Relaxed structures from a DFT study of the intrinsic stacking fault on (111) in a random fcc Cu0.917In0.083 alloy

They can include metastable forms and reference structures, such as a clean host or a free molecule. Learned potentials proposed many of the starting structures, and made any amorphous part.

The alloy (Cu66In6), relaxed in r2SCAN:
72
Lattice="7.7634 -4.4822 0 0 8.9644 0 -1.2939 0.747 12.6792" pbc="T T T"
Cu 3.921 -0.81 1.038
Cu 5.222 5.921 1.025
Cu 2.508 5.962 0.979
Cu 6.504 -0.8 1.095
Cu 0.019 1.48 1.065
In 5.156 1.529 1.076
Cu 2.511 1.569 1.139
Cu 1.256 3.773 1.099
Cu 3.796 3.818 1.089
Cu 6.502 3.778 1.106
Cu 0.033 5.997 1.084
Cu 1.277 8.194 1.134
Cu 6.546 -2.286 3.138
In 3.82 6.627 3.127
Cu 0.015 -0.009 3.165
Cu 2.593 0.037 3.152
Cu 5.214 0.036 3.245
Cu 1.271 2.234 3.163
Cu 2.483 4.385 3.228
Cu 5.175 4.368 3.17
Cu -0.025 4.515 3.17
Cu 1.206 6.728 3.211
Cu 3.824 2.246 3.272
Cu 6.492 2.273 3.276
Cu 1.356 0.721 5.163
Cu 0.127 3.091 5.185
Cu 6.443 5.091 5.184
Cu 2.549 -1.472 5.349
Cu 3.874 0.773 5.32
Cu 6.548 0.847 5.336
Cu 5.15 2.944 5.324
Cu 2.586 2.959 5.325
Cu 1.316 5.284 5.305
Cu 0.024 7.496 5.322
In 5.282 -1.493 5.444
Cu 3.843 5.103 5.36
In 0.053 1.47 7.262
Cu 2.679 1.473 7.395
Cu 5.18 1.489 7.42
Cu 3.859 3.673 7.434
Cu 6.415 3.651 7.387
Cu 1.353 3.837 7.38
Cu 0.046 6.038 7.429
Cu 2.594 5.989 7.423
Cu 1.352 8.163 7.409
Cu 3.884 -0.744 7.511
Cu 6.57 -0.565 7.506
Cu 5.069 5.832 7.487
Cu 2.588 0.002 9.473
Cu 5.145 0.075 9.538
Cu 3.881 2.232 9.514
Cu 6.456 2.2 9.499
Cu 1.393 2.356 9.455
Cu 5.126 4.391 9.543
Cu 2.614 4.537 9.497
Cu 1.303 6.739 9.523
Cu -0.051 8.829 9.468
In 6.424 -2.211 9.643
Cu 0.074 4.579 9.558
Cu 3.8 6.734 9.554
Cu 3.93 0.706 11.579
In 1.257 0.776 11.619
Cu 5.191 2.965 11.571
Cu 2.589 3.109 11.556
Cu 3.878 5.223 11.643
Cu 1.305 5.266 11.622
Cu -0.057 7.403 11.601
Cu 2.605 7.416 11.631
Cu 5.125 -1.466 11.737
Cu 6.458 0.756 11.652
Cu 0.014 3.13 11.728
Cu 6.378 5.149 11.721

The alloy (Cu66In6), relaxed in r2SCAN:
72
Lattice="7.7634 -4.4822 0 0 8.9644 0 0 -1.4941 12.687" pbc="T T T"
Cu 5.176 3.011 0.925
Cu 6.495 -3.694 1.043
Cu 1.356 5.187 1.046
Cu 3.838 5.247 0.965
Cu 2.544 -1.541 1.107
Cu 5.078 -1.545 1.094
In 6.474 0.709 1.053
Cu 1.273 0.779 1.139
Cu 3.832 0.762 1.126
Cu 0.063 2.944 1.106
Cu 2.635 2.999 1.098
Cu 0.018 7.511 1.087
In 5.099 4.428 3.101
Cu 3.831 -2.223 3.166
Cu 6.497 -2.16 3.158
Cu 0.075 -0.021 3.159
Cu 2.577 -0.036 3.165
Cu 3.812 2.137 3.232
Cu 6.458 2.178 3.243
Cu 1.295 2.258 3.19
Cu 2.488 4.486 3.204
Cu 1.273 6.696 3.16
Cu 5.118 -0.038 3.252
Cu 0.017 4.481 3.264
Cu 2.638 -1.524 5.192
Cu 1.434 0.836 5.209
Cu 7.751 2.867 5.22
Cu 5.163 -1.471 5.296
Cu 3.896 0.719 5.32
Cu 6.448 0.707 5.317
Cu 2.616 3.037 5.307
Cu 0.081 3.081 5.322
Cu 1.31 5.251 5.319
In 6.576 -3.715 5.411
Cu 5.138 2.886 5.367
Cu 3.833 5.246 5.351
In 1.348 -0.764 7.304
Cu 3.976 -0.761 7.386
Cu 6.474 -0.751 7.393
Cu 5.164 1.448 7.424
Cu 7.71 1.415 7.391
Cu 2.658 1.59 7.386
Cu 3.885 3.747 7.43
Cu 1.338 3.788 7.416
Cu 2.632 5.916 7.415
Cu 5.165 -2.981 7.483
Cu 0.087 1.666 7.499
Cu 6.367 3.625 7.486
Cu 3.866 -2.232 9.461
Cu 6.409 -2.161 9.517
Cu 5.179 0.007 9.49
Cu 7.75 -0.043 9.486
Cu 2.695 0.114 9.48
Cu 6.428 2.168 9.528
Cu 1.388 2.324 9.533
Cu 3.921 2.288 9.508
Cu 2.587 4.492 9.533
Cu 1.231 6.585 9.495
Cu 5.082 4.516 9.552
In 7.709 -4.433 9.672
Cu 6.47 0.742 11.546
In 2.541 -1.487 11.629
Cu 5.175 -1.491 11.552
Cu 3.926 0.826 11.598
Cu 0.03 2.954 11.554
Cu 2.621 3 11.614
Cu 5.18 3.027 11.606
Cu 1.24 5.134 11.637
Cu 3.877 5.197 11.626
Cu 1.34 0.864 11.746
Cu 7.666 2.92 11.732
Cu 6.399 -3.665 11.77

The alloy (Cu66In6), relaxed in r2SCAN:
72
Lattice="7.7634 -4.4822 0 0 8.9644 0 1.2939 0.747 12.6766" pbc="T T T"
Cu 5.072 -1.484 1.015
In 6.477 0.771 1.034
Cu 5.171 3.079 1.047
Cu 1.36 5.186 1.038
Cu 3.855 5.204 0.993
Cu 6.493 5.216 1.036
Cu 7.771 -1.555 1.112
Cu 1.282 0.755 1.142
Cu 3.831 0.809 1.137
Cu 2.603 2.991 1.076
Cu 7.825 3.03 1.084
Cu 2.571 7.406 1.126
Cu 1.313 3.746 3.117
Cu 3.857 3.688 3.141
Cu 7.821 -3.063 3.152
Cu 3.824 -0.682 3.172
Cu 6.431 -0.676 3.203
Cu 2.565 1.51 3.202
Cu 5.141 1.548 3.216
Cu 7.809 1.494 3.232
Cu 6.527 3.659 3.181
Cu 2.533 5.946 3.183
In 5.172 5.968 3.191
Cu 1.31 8.176 3.187
Cu 1.283 0.617 5.225
Cu 3.937 0.729 5.207
Cu 2.678 3.072 5.218
In 7.794 -1.507 5.312
Cu 6.45 0.811 5.298
Cu 5.177 2.993 5.3
Cu 7.757 2.958 5.303
Cu 1.34 5.305 5.316
Cu 2.602 7.467 5.296
Cu 5.122 -1.446 5.367
Cu 6.466 5.117 5.373
Cu 3.863 5.247 5.373
In 2.643 1.464 7.309
Cu 3.914 -0.824 7.42
Cu 5.265 1.485 7.397
Cu 7.763 1.496 7.395
Cu 6.457 3.693 7.424
Cu 3.944 3.811 7.414
Cu 1.346 3.877 7.446
Cu 2.607 6.013 7.428
Cu 5.178 5.979 7.427
Cu 1.242 8.135 7.391
Cu 7.671 -3.077 7.46
Cu 6.461 -0.736 7.46
Cu 6.376 -2.214 9.528
Cu 2.533 -0.145 9.5
Cu 5.16 -0.002 9.454
Cu 7.705 0.079 9.492
Cu 3.988 2.349 9.506
Cu 6.47 2.252 9.496
Cu 7.722 4.418 9.512
Cu 5.21 4.522 9.52
Cu 2.662 4.557 9.521
Cu 1.273 6.683 9.49
Cu 3.876 6.716 9.529
In 1.24 2.294 9.652
Cu 6.484 0.746 11.532
Cu 7.761 3.007 11.545
Cu 1.317 5.184 11.548
Cu 5.168 -1.557 11.613
In 3.859 0.74 11.639
Cu 5.234 3.068 11.638
Cu 3.908 5.223 11.614
Cu 6.478 5.254 11.609
Cu 2.54 7.365 11.634
Cu 7.691 -1.449 11.745
Cu 1.215 0.68 11.714
Cu 2.614 3.084 11.747

The alloy (Cu66In6), relaxed in r2SCAN:
72
Lattice="7.7634 -4.4822 0 0 8.9644 0 -1.2939 0.747 12.6864" pbc="T T T"
Cu 3.807 5.187 0.912
Cu 6.501 -3.745 0.995
Cu 5.061 -1.46 0.961
In 6.46 0.793 1.015
Cu -0.009 2.935 1.095
Cu 2.568 2.985 1.094
Cu 5.152 3.096 1.067
Cu 1.335 5.171 1.053
Cu 0.06 7.522 1.095
Cu 1.272 0.759 1.159
Cu 3.823 0.815 1.165
Cu 2.569 7.404 1.154
In 5.065 5.927 3.042
Cu 1.309 -0.753 3.204
Cu 3.829 -0.672 3.21
Cu 6.459 -0.664 3.183
Cu 0.045 1.464 3.17
Cu 2.564 1.491 3.21
Cu 5.136 1.546 3.236
Cu 1.249 3.727 3.173
Cu 3.787 3.656 3.168
Cu 6.497 3.678 3.167
Cu 2.466 5.941 3.187
Cu 0.013 6.006 3.218
Cu 1.404 2.294 5.244
Cu 0.017 8.863 5.236
In 6.453 -2.16 5.334
Cu 2.562 0.025 5.309
Cu 5.111 0.103 5.307
Cu 6.479 2.225 5.289
Cu 3.89 2.263 5.291
Cu 5.155 4.395 5.31
Cu 2.61 4.496 5.277
Cu 0.061 4.57 5.298
Cu 1.289 6.718 5.29
Cu 3.759 6.758 5.319
Cu 3.94 -0.769 7.386
Cu 6.492 -0.594 7.444
Cu 2.791 1.482 7.397
Cu 5.224 1.533 7.396
Cu 3.884 3.722 7.4
Cu 6.46 3.668 7.394
Cu 1.354 3.789 7.398
Cu 2.595 5.924 7.405
Cu 5.079 5.91 7.421
Cu 0.029 5.997 7.41
Cu 1.415 8.054 7.397
In 0.243 1.357 7.46
Cu 2.58 -0.002 9.434
Cu 5.108 0.076 9.472
Cu 6.46 2.185 9.505
Cu 3.909 2.273 9.504
Cu 5.151 4.425 9.49
Cu 0.07 4.541 9.507
Cu 2.638 4.522 9.52
Cu 1.295 6.689 9.524
Cu 3.791 6.752 9.49
In 6.42 -2.196 9.631
Cu 1.438 2.38 9.571
Cu -0.053 8.77 9.563
Cu 6.488 0.693 11.547
Cu 3.903 0.757 11.513
Cu 5.187 3.029 11.546
Cu 1.299 5.198 11.594
Cu 3.899 5.253 11.589
Cu 2.581 7.403 11.578
Cu 5.1 -1.449 11.715
In 1.286 0.731 11.67
Cu 2.657 3.073 11.675
Cu 6.408 5.166 11.71
Cu -0.038 7.348 11.666
Cu 0.014 3.064 11.754

The alloy (Cu66In6), relaxed in r2SCAN:
72
Lattice="7.7634 -4.4822 0 0 8.9644 0 0 -1.4941 12.6926" pbc="T T T"
Cu 3.816 5.185 0.946
Cu 6.497 -3.757 0.994
Cu 5.085 -1.489 0.967
Cu 1.343 5.192 1.049
Cu 2.578 -1.555 1.127
Cu 1.271 0.755 1.118
Cu 3.829 0.809 1.125
In 6.466 0.774 1.056
Cu 0 2.927 1.084
Cu 2.571 2.985 1.074
Cu 5.135 3.073 1.062
Cu 0.06 7.509 1.089
In 5.106 -3.041 3.08
Cu 6.49 3.658 3.149
Cu 1.27 3.756 3.14
Cu 1.315 -0.75 3.172
Cu 3.867 -0.686 3.155
Cu 6.495 -0.695 3.221
Cu 0.07 1.461 3.153
Cu 2.578 1.492 3.164
Cu 5.132 1.525 3.25
Cu 3.796 3.654 3.184
Cu 0.029 6.014 3.244
Cu 2.492 5.968 3.186
Cu 7.748 -4.601 5.201
Cu 2.643 -0.009 5.191
Cu 1.421 2.359 5.174
Cu 3.827 -2.208 5.319
Cu 5.161 0.055 5.297
Cu 3.887 2.235 5.307
Cu 6.457 2.215 5.295
Cu 5.147 4.381 5.326
Cu 2.618 4.531 5.27
Cu 0.079 4.584 5.3
Cu 1.322 6.75 5.301
In 6.56 -2.212 5.415
In 1.349 0.807 7.278
Cu 2.618 -1.525 7.407
Cu 6.495 0.733 7.399
Cu 3.986 0.763 7.403
Cu 7.738 2.901 7.354
Cu 5.188 2.957 7.408
Cu 2.67 3.092 7.389
Cu 3.88 5.25 7.389
Cu 1.336 5.251 7.383
Cu 6.364 -3.804 7.457
Cu 5.136 -1.457 7.468
Cu 0.075 3.125 7.513
Cu 3.904 -2.279 9.465
Cu 6.445 -2.194 9.498
Cu 2.699 0.036 9.498
Cu 5.185 0.001 9.516
Cu 7.748 0.01 9.547
Cu 6.409 2.163 9.501
Cu 3.88 2.253 9.517
Cu 2.568 4.484 9.517
Cu 5.07 4.465 9.511
Cu 1.278 6.619 9.461
In 7.723 -4.527 9.631
Cu 1.345 2.312 9.558
Cu 5.204 -1.499 11.546
In 2.576 -1.52 11.643
Cu 3.922 0.818 11.645
Cu 6.449 0.771 11.582
Cu 0.015 2.947 11.578
Cu 2.594 2.973 11.615
Cu 5.175 2.995 11.607
Cu 3.877 5.15 11.604
Cu 6.407 -3.707 11.705
Cu 1.308 0.825 11.728
Cu 7.691 2.893 11.714
Cu 1.25 5.127 11.655

The alloy (Cu66In6), relaxed in r2SCAN:
72
Lattice="7.7634 -4.4822 0 0 8.9644 0 1.2939 0.747 12.6879" pbc="T T T"
Cu 5.097 -1.489 0.956
Cu 3.781 5.188 0.969
Cu 6.499 5.216 0.98
Cu 7.775 -1.543 1.072
Cu 1.275 0.766 1.099
Cu 3.829 0.804 1.136
In 6.463 0.791 1.071
Cu 2.546 2.982 1.054
Cu 5.111 3.067 1.095
Cu 7.819 3.051 1.061
Cu 1.33 5.216 1.072
Cu 2.583 7.416 1.127
Cu 7.83 -3.022 3.134
Cu 6.486 3.647 3.141
Cu 1.267 3.755 3.143
In 5.112 5.915 3.07
Cu 3.878 -0.696 3.151
Cu 6.499 -0.7 3.224
Cu 2.572 1.49 3.156
Cu 3.781 3.649 3.19
Cu 2.498 5.973 3.202
Cu 1.314 8.214 3.153
Cu 5.128 1.521 3.263
Cu 7.792 1.538 3.255
Cu 2.653 -0.026 5.168
Cu 1.416 2.337 5.177
Cu 7.743 4.348 5.172
Cu 5.17 0.039 5.306
Cu 7.839 0.098 5.305
Cu 3.878 2.218 5.312
Cu 6.456 2.211 5.308
Cu 5.137 4.364 5.312
Cu 2.608 4.521 5.283
Cu 1.32 6.75 5.309
Cu 3.84 6.741 5.328
In 6.563 -2.238 5.415
In 1.34 0.716 7.259
Cu 3.972 0.72 7.392
Cu 6.487 0.752 7.391
Cu 5.154 2.938 7.397
Cu 7.729 2.911 7.391
Cu 2.64 3.071 7.382
Cu 6.362 5.084 7.443
Cu 3.882 5.222 7.392
Cu 1.339 5.28 7.394
Cu 2.644 7.405 7.403
Cu 5.174 -1.495 7.489
Cu 7.851 -1.315 7.472
Cu 5.208 1.521 9.446
Cu 3.862 -0.785 9.468
Cu 6.415 -0.647 9.521
Cu 7.79 1.496 9.485
Cu 2.644 1.552 9.465
Cu 3.893 3.732 9.506
Cu 6.436 3.657 9.522
Cu 1.348 3.819 9.528
Cu 5.066 5.941 9.521
Cu 2.592 5.967 9.501
Cu 1.334 8.143 9.536
In 7.682 -2.941 9.6
Cu 6.527 0.793 11.545
Cu 5.203 -1.587 11.591
In 3.905 0.72 11.636
Cu 2.545 3.033 11.633
Cu 7.764 3.054 11.58
Cu 1.325 5.235 11.587
Cu 3.845 5.193 11.614
Cu 2.573 7.386 11.645
Cu 7.77 -1.404 11.693
Cu 1.276 0.734 11.678
Cu 5.193 3.043 11.653
Cu 6.41 5.197 11.701

The alloy (Cu66In6), relaxed in r2SCAN:
72
Lattice="7.7637 -4.4824 0 0 8.9647 0 -1.2939 0.7471 12.6923" pbc="T T T"
Cu -0.036 1.474 0.996
Cu 2.639 1.453 0.991
Cu 1.393 3.665 0.973
Cu 3.917 3.738 1.05
Cu 5.19 -2.972 1.09
Cu 3.906 -0.755 1.06
Cu 6.467 -0.826 1.08
Cu 1.339 -0.672 1.06
Cu 5.135 1.459 1.108
Cu 2.726 6.009 1.054
Cu 6.425 3.819 1.158
In 0.13 5.922 1.244
Cu 2.675 -0.035 3.148
Cu 3.952 2.256 3.132
Cu 2.639 4.558 3.094
Cu 6.391 -2.303 3.215
Cu 3.909 -2.219 3.196
Cu 5.178 -0.03 3.158
In 1.292 2.204 3.153
Cu 5.144 4.478 3.198
Cu -0.084 8.877 3.172
Cu 6.42 2.225 3.282
Cu -0.133 4.395 3.299
Cu 1.384 6.861 3.288
Cu 1.17 0.558 5.193
Cu 3.944 0.738 5.173
Cu 2.723 3.029 5.209
Cu 5.204 -1.484 5.3
Cu 6.41 0.711 5.335
Cu 5.173 2.996 5.293
Cu 6.431 5.193 5.31
Cu 3.959 5.288 5.267
Cu 2.673 -1.425 5.355
Cu -0.045 2.879 5.418
In 1.311 5.231 5.36
Cu -0.105 7.456 5.352
In 2.441 1.404 7.213
Cu 5.22 1.471 7.34
Cu 3.874 3.85 7.33
Cu 5.158 -2.947 7.381
Cu 3.944 -0.779 7.424
Cu 6.472 -0.753 7.446
Cu 6.409 3.714 7.419
Cu 1.189 8.09 7.436
Cu -0.15 1.431 7.459
Cu 1.248 3.747 7.544
Cu -0.049 5.95 7.509
Cu 2.629 6.027 7.514
Cu 5.189 4.619 9.443
Cu 3.894 -2.203 9.542
Cu 6.444 -2.205 9.519
Cu 2.53 -0.102 9.537
Cu 5.212 -0.035 9.528
In 3.831 2.241 9.471
Cu 6.542 2.233 9.509
Cu -0.026 8.948 9.531
Cu 1.164 2.225 9.573
Cu 0 4.486 9.572
Cu 2.558 4.567 9.566
Cu 1.298 6.707 9.556
Cu 6.553 -3.621 11.606
Cu 2.62 -1.471 11.644
Cu 5.185 -1.474 11.631
Cu 6.498 0.698 11.619
Cu 1.331 0.755 11.629
Cu -0.008 3.006 11.629
Cu 1.3 5.272 11.649
Cu 0.127 7.51 11.618
Cu 3.875 0.689 11.688
Cu 2.494 3.045 11.671
In 5.217 3.127 11.684
Cu 3.85 5.355 11.652

The alloy (Cu66In6), relaxed in r2SCAN:
72
Lattice="7.7637 -4.4824 0 0 8.9647 0 0 -1.4941 12.6885" pbc="T T T"
Cu 7.696 -1.536 1.031
Cu 2.676 -1.444 0.957
Cu 1.301 0.828 0.982
Cu 3.934 0.785 1.018
In 1.289 5.244 1.041
Cu 6.485 -3.727 1.054
Cu 5.178 -1.525 1.068
Cu 2.634 2.958 1.089
Cu 3.964 5.22 1.053
Cu 6.404 0.685 1.157
Cu 5.178 3.042 1.15
Cu 0.099 7.642 1.218
Cu 1.188 2.29 3.107
Cu 3.977 2.271 3.143
Cu 3.892 -2.302 3.158
Cu 6.437 -2.258 3.157
In 2.547 0.002 3.162
Cu 5.219 -0.027 3.176
Cu 7.715 -0.04 3.244
Cu 6.475 2.231 3.2
Cu 2.634 4.503 3.193
Cu 5.179 4.498 3.208
Cu 7.659 -4.447 3.262
Cu 1.21 6.662 3.264
Cu 5.203 -1.53 5.206
Cu 6.448 -3.732 5.332
Cu 2.471 -1.633 5.25
Cu 7.686 -1.546 5.282
Cu 6.47 0.74 5.29
Cu 3.998 0.751 5.254
In 2.579 2.959 5.308
Cu 5.247 3.023 5.293
Cu 7.714 2.964 5.329
Cu 1.199 5.213 5.327
Cu 3.911 5.276 5.323
Cu 1.209 0.661 5.402
In 3.754 -0.833 7.291
Cu 6.517 -0.775 7.337
Cu 5.204 -3.046 7.425
Cu 7.748 -2.994 7.432
Cu 7.72 1.478 7.408
Cu 5.189 1.582 7.354
Cu 6.455 3.76 7.411
Cu 2.493 5.847 7.42
Cu 1.151 -0.784 7.452
Cu 2.534 1.504 7.514
Cu 1.24 3.708 7.459
Cu 3.917 3.758 7.472
Cu 7.759 -4.444 9.532
Cu 6.492 -2.303 9.504
In 5.181 0.002 9.54
Cu 1.292 2.248 9.535
Cu 3.871 2.304 9.532
Cu 6.523 2.35 9.481
Cu 0.1 4.487 9.491
Cu 2.608 4.453 9.508
Cu 5.193 4.484 9.534
Cu 1.3 6.739 9.501
Cu 3.84 -2.351 9.571
Cu 2.483 0.02 9.589
Cu 1.457 5.314 11.536
Cu 6.479 -3.75 11.623
Cu 7.757 -1.572 11.555
Cu 0.099 -1.373 11.607
Cu 2.636 -1.441 11.622
Cu 1.308 0.807 11.647
Cu 2.633 2.995 11.58
Cu 5.182 3.048 11.626
Cu 3.933 5.201 11.629
Cu 5.178 -1.59 11.699
Cu 3.833 0.806 11.7
In 6.615 0.822 11.804

The alloy (Cu66In6), relaxed in r2SCAN:
72
Lattice="7.7637 -4.4824 0 0 8.9647 0 1.2939 0.7471 12.6965" pbc="T T T"
Cu 3.936 0.744 0.992
Cu 1.297 0.77 0.966
Cu 2.611 2.998 0.981
Cu 6.472 5.219 1.029
In 1.281 5.264 1.036
Cu 3.944 5.253 1.036
Cu 7.732 -1.566 1.05
Cu 5.195 -1.53 1.055
Cu 2.652 -1.394 1.052
Cu 6.404 0.653 1.154
Cu 5.145 3.013 1.154
Cu 7.818 3.139 1.202
In 2.576 1.5 3.145
Cu 3.879 3.799 3.11
Cu 5.219 5.987 3.106
Cu 7.702 -3.008 3.151
Cu 3.956 -0.814 3.158
Cu 6.491 -0.781 3.189
Cu 5.233 1.467 3.185
Cu 7.724 1.538 3.231
Cu 6.453 3.759 3.194
Cu 2.587 6.049 3.171
Cu 1.267 8.187 3.234
Cu 1.244 3.783 3.251
Cu 3.816 0.622 5.231
Cu 6.523 0.691 5.229
Cu 5.199 2.951 5.185
Cu 7.782 -1.517 5.312
Cu 5.236 -1.45 5.311
Cu 7.727 2.977 5.305
Cu 1.238 5.224 5.303
In 3.893 5.242 5.318
Cu 6.531 5.254 5.285
Cu 2.493 7.494 5.318
Cu 1.232 0.712 5.367
Cu 2.561 2.932 5.391
In 5.063 1.418 7.278
Cu 6.461 3.824 7.342
Cu 7.743 -2.968 7.423
Cu 3.792 -0.866 7.413
Cu 6.51 -0.81 7.426
Cu 2.455 1.459 7.443
Cu 7.82 1.458 7.363
Cu 1.286 3.725 7.42
Cu 1.243 8.195 7.427
Cu 3.83 3.752 7.507
Cu 2.541 5.959 7.473
Cu 5.212 6.009 7.486
Cu 6.479 -2.237 9.549
Cu 7.79 -0.073 9.511
Cu 2.588 0.013 9.501
In 6.476 2.243 9.528
Cu 1.283 2.27 9.525
Cu 2.58 4.483 9.53
Cu 5.156 4.546 9.528
Cu 7.799 4.588 9.492
Cu 1.394 6.72 9.512
Cu 3.896 6.705 9.519
Cu 5.135 -0.11 9.561
Cu 3.778 2.257 9.573
Cu 7.768 -1.522 11.637
Cu 3.925 0.787 11.621
Cu 1.37 0.85 11.604
Cu 2.588 3.02 11.629
Cu 1.288 5.132 11.571
Cu 3.908 5.241 11.567
Cu 6.45 5.285 11.637
Cu 2.737 7.567 11.562
Cu 5.206 -1.506 11.652
Cu 6.475 0.639 11.684
Cu 5.12 3.034 11.675
In 7.883 3.045 11.811

The alloy (Cu66In6), relaxed in r2SCAN:
72
Lattice="7.7637 -4.4824 0 0 8.9647 0 -1.2939 0.7471 12.6681" pbc="T T T"
Cu 2.655 -1.385 1.048
Cu 3.936 0.749 1.025
Cu 1.302 0.776 0.996
Cu -0.048 2.909 1.039
Cu 2.61 2.996 1.001
Cu 3.947 5.241 1.047
In 1.293 5.28 1.024
Cu 5.188 -1.545 1.085
Cu 6.458 5.208 1.052
Cu 6.408 0.646 1.191
Cu 5.151 3.001 1.175
Cu 0.048 7.621 1.224
Cu -0.098 1.447 3.14
Cu 1.157 3.741 3.148
Cu 3.937 3.815 3.136
Cu 3.959 -0.783 3.155
Cu 6.447 -0.791 3.21
In 2.598 1.512 3.201
Cu 5.266 1.486 3.224
Cu 6.464 3.738 3.227
Cu 5.179 5.967 3.166
Cu 2.636 6.072 3.168
Cu 1.28 8.183 3.218
Cu -0.024 6.003 3.254
Cu 2.603 -0.16 5.246
Cu 1.029 2.27 5.24
Cu 3.914 -2.226 5.287
Cu 6.38 -2.235 5.286
Cu 0.008 0.006 5.304
Cu 5.145 -0.006 5.298
Cu 4.079 2.267 5.29
Cu 6.521 2.278 5.323
Cu -0.14 4.508 5.306
In 2.549 4.465 5.294
Cu 5.264 4.507 5.301
Cu 1.249 6.751 5.31
In 2.476 1.444 7.237
Cu 3.893 -0.811 7.418
Cu 6.439 -0.773 7.406
Cu 5.281 1.448 7.369
Cu -0.149 1.482 7.413
Cu 6.468 3.719 7.414
Cu 3.965 3.799 7.42
Cu 0.012 5.949 7.405
Cu 5.145 5.99 7.416
Cu 1.222 8.124 7.42
Cu 1.184 3.76 7.465
Cu 2.586 6.009 7.459
Cu 6.458 -2.221 9.522
Cu 5.193 -0.095 9.502
Cu 0.008 0.027 9.49
In 3.888 2.206 9.536
Cu 6.583 2.233 9.48
Cu 1.194 2.262 9.545
Cu -0.018 4.483 9.502
Cu 2.567 4.524 9.498
Cu 5.233 4.575 9.504
Cu 1.31 6.699 9.499
Cu 3.881 6.705 9.533
Cu 2.543 -0.115 9.556
Cu 6.457 0.64 11.547
Cu 1.318 5.232 11.532
Cu 0.152 7.573 11.529
Cu 6.552 -3.638 11.606
Cu 5.171 -1.538 11.623
Cu 1.342 0.798 11.608
Cu 0.004 3.016 11.607
Cu 3.858 5.269 11.621
Cu 2.618 7.449 11.639
Cu 3.887 0.627 11.695
Cu 2.536 3.032 11.672
In 5.301 3.033 11.803

The alloy (Cu66In6), relaxed in r2SCAN:
72
Lattice="7.7637 -4.4824 0 0 8.9647 0 0 -1.4941 12.6863" pbc="T T T"
Cu 7.725 -1.584 1.046
Cu 2.649 -1.39 1.041
Cu 3.939 0.748 0.983
Cu 1.287 0.755 0.979
Cu 2.613 2.99 0.97
In 1.289 5.264 1.04
Cu 3.947 5.253 1.036
Cu 6.458 -3.76 1.064
Cu 5.191 -1.545 1.069
Cu 5.142 3.008 1.141
Cu 6.408 0.645 1.171
Cu 0.017 7.59 1.212
Cu 3.957 -0.769 3.131
In 2.595 1.505 3.147
Cu 3.926 3.832 3.109
Cu 5.187 -2.981 3.167
Cu 7.685 -3.032 3.169
Cu 1.257 -0.789 3.199
Cu 6.461 -0.793 3.185
Cu 5.258 1.504 3.183
Cu 1.166 3.722 3.18
Cu 6.448 3.736 3.225
Cu 2.636 6.09 3.167
Cu 7.73 1.501 3.268
Cu 2.51 -0.105 5.234
Cu 5.213 -0.004 5.207
Cu 4.018 2.324 5.216
Cu 7.737 -4.491 5.292
Cu 3.93 -2.17 5.267
Cu 6.481 -2.248 5.27
Cu 7.68 -0.018 5.31
Cu 6.48 2.264 5.323
In 2.566 4.516 5.294
Cu 5.246 4.538 5.286
Cu 1.213 6.765 5.316
Cu 1.218 2.179 5.361
Cu 5.208 -1.579 7.316
In 3.777 0.802 7.27
Cu 6.463 -3.745 7.392
Cu 2.549 -1.567 7.399
Cu 7.726 -1.488 7.416
Cu 1.166 0.726 7.42
Cu 6.525 0.783 7.367
Cu 7.75 3.004 7.414
Cu 5.198 3.07 7.406
Cu 2.496 3.058 7.482
Cu 3.918 5.243 7.462
Cu 1.243 5.269 7.467
Cu 7.745 -4.498 9.529
Cu 6.505 -2.368 9.505
Cu 3.821 -2.338 9.543
In 5.184 -0.111 9.516
Cu 2.483 -0.025 9.538
Cu 1.3 2.207 9.505
Cu 3.874 2.307 9.535
Cu 6.497 2.299 9.493
Cu 0.113 4.437 9.507
Cu 2.605 4.482 9.518
Cu 5.177 4.472 9.538
Cu 1.277 6.736 9.512
Cu 6.471 -3.792 11.646
Cu 7.761 -1.62 11.565
Cu 2.631 -1.458 11.611
Cu 1.297 0.755 11.612
Cu 3.826 0.783 11.641
Cu 2.606 2.992 11.554
Cu 5.156 3.026 11.634
Cu 3.909 5.208 11.644
Cu 1.436 5.32 11.565
Cu 0.066 7.548 11.625
Cu 5.188 -1.632 11.695
In 6.578 0.77 11.785
